Relaxed structures from a DFT study of these cases:
- bulk wurtzite Al0.67Sc0.33N; ordered alloy with zigzag chains of the rarer cation, stress-free
- bulk fcc Al; stress-free
- a shorted capacitor of wurtzite Al0.67Sc0.33N (0001) between Al(111) electrodes; 8 cation planes thick, ordered alloy with zigzag chains of the rarer cation, fcc Al strained to fit the film, abrupt single-domain model

They can include metastable forms, forms that only their symmetry keeps from distorting, and reference structures, such as a clean host or a free molecule. Many lattices were held, and may come from another functional. Learned potentials proposed many of the starting structures, and made any amorphous part.

A periodic stack of film and electrode (36 Al, 23 N, 1 O and 8 Sc atoms), relaxed in r2SCAN+rVV10 with its third lattice vector free:
68
Lattice="5.6364 0 0 -2.8182 4.9051 0 0.5765 2.4638 32.1673" pbc="T T T"
Al 2.848 1.661 0.025
Al 0.033 3.187 0.035
N 2.918 1.764 1.889
N 0.102 3.087 1.897
N 2.678 4.876 1.968
Sc -0.885 4.878 2.326
Al 4.703 1.631 2.449
Al 1.887 3.217 2.452
N 4.635 1.74 4.336
N 1.818 3.108 4.339
N -0.783 4.877 4.526
Al 2.852 1.651 4.916
Al 0.033 3.197 4.914
Sc 2.776 4.877 4.855
N 2.931 1.752 6.807
N 0.112 3.092 6.806
N 2.699 4.875 7.023
Sc -0.846 4.875 7.303
Al 4.707 1.653 7.402
Al 1.889 3.192 7.4
N 4.632 1.751 9.285
N 1.814 3.094 9.283
N -0.773 4.875 9.489
Sc 2.774 4.875 9.784
Al 2.855 1.655 9.872
Al 0.038 3.191 9.871
N 2.934 1.759 11.75
N 0.118 3.088 11.748
N 2.697 4.875 11.996
Sc -0.829 4.875 12.241
Al 4.703 1.668 12.353
Al 1.883 3.18 12.359
N 4.622 1.768 14.231
N 1.801 3.081 14.243
N -0.764 4.877 14.413
Sc 2.779 4.88 14.62
Al 2.854 1.647 14.853
Al 0.025 3.199 14.859
N 2.941 1.762 16.734
N 0.099 3.087 16.746
O 2.624 4.871 16.722
Al 4.709 1.633 17.448
Al 1.881 3.204 17.372
Sc -0.886 4.891 17.354
Al 0.599 5.751 19.92
Al 3.413 5.855 19.911
Al 1.986 3.335 19.978
Al 4.765 3.356 19.996
Al 2.007 4.975 22.239
Al 0.581 2.518 22.318
Al 3.405 2.488 22.274
Al -0.819 4.963 22.297
Al 3.401 4.103 24.573
Al 0.592 4.125 24.69
Al 1.988 6.544 24.666
Al -0.822 6.57 24.678
Al 2.067 3.259 26.931
Al 4.805 3.313 26.938
Al 3.387 5.657 26.933
Al 0.585 5.721 27.319
Al 0.619 2.415 28.936
Al 2.163 5.085 29.642
Al -0.745 4.573 29.657
Al 3.047 2.466 29.818
N -0.473 4.291 31.543
N 2.333 5.488 31.525
N -0.11 7.335 31.787
Sc 3.355 7.34 31.872

A periodic stack of film and electrode (36 Al, 23 N, 1 O and 8 Sc atoms), relaxed in r2SCAN+rVV10 with its third lattice vector free:
68
Lattice="5.6364 0 0 -2.8182 4.9051 0 0.4142 0.875 32.5038" pbc="T T T"
Al 0.048 3.276 0.047
Al 5.591 0.059 0.125
N 2.943 1.853 1.762
N 0.125 3.162 1.9
N 5.482 0.056 2.034
Sc 1.97 0.071 2.318
Al 4.69 1.733 2.456
Al 1.903 3.263 2.455
N 4.629 1.824 4.33
N 1.829 3.165 4.33
N -0.768 4.955 4.499
Sc 2.786 4.951 4.841
Al 2.857 1.72 4.939
Al 0.039 3.274 4.913
N 2.932 1.821 6.815
N 0.115 3.169 6.798
N 2.703 4.949 6.994
Sc -0.847 4.946 7.331
Al 4.714 1.725 7.406
Al 1.892 3.269 7.406
N 4.639 1.824 9.285
N 1.819 3.171 9.285
N -0.77 4.948 9.495
Sc 2.775 4.949 9.82
Al 2.861 1.731 9.889
Al 0.044 3.263 9.893
N 2.943 1.835 11.764
N 0.126 3.158 11.768
N 2.699 4.948 11.992
Sc -0.827 4.949 12.269
Al 4.71 1.736 12.386
Al 1.894 3.256 12.39
N 4.63 1.845 14.265
N 1.816 3.147 14.273
N -0.739 4.949 14.409
Sc 2.801 4.953 14.702
Al 2.86 1.708 14.879
Al 0.037 3.281 14.872
N 2.92 1.807 16.782
N 0.098 3.181 16.768
N 2.692 4.959 16.81
Al 4.723 1.694 17.329
Al 1.907 3.312 17.303
Sc -0.91 4.94 17.378
Al 0.232 0.843 19.995
Al -1.222 3.249 20.01
Al 1.644 3.274 20.021
Al 3.057 0.791 20.095
Al 0.227 2.456 22.33
Al 3.043 2.46 22.365
Al -1.194 4.912 22.413
Al 1.658 4.899 22.363
Al 4.433 1.623 24.71
Al 0.209 4.067 24.698
Al 1.608 1.626 24.775
Al 3.011 4.063 24.805
Al 3.004 0.784 27.003
Al 4.447 3.225 27.043
Al 5.783 0.802 27.186
Al 1.57 3.283 27.184
Al 3.106 2.267 29.217
Al -1.026 4.825 29.29
Al 0.116 2.424 29.958
Al 1.906 4.658 29.955
N -0.207 2.547 31.88
N 2.173 4.467 31.876
Sc 3.266 2.596 32.134
O -0.626 5.645 32.481
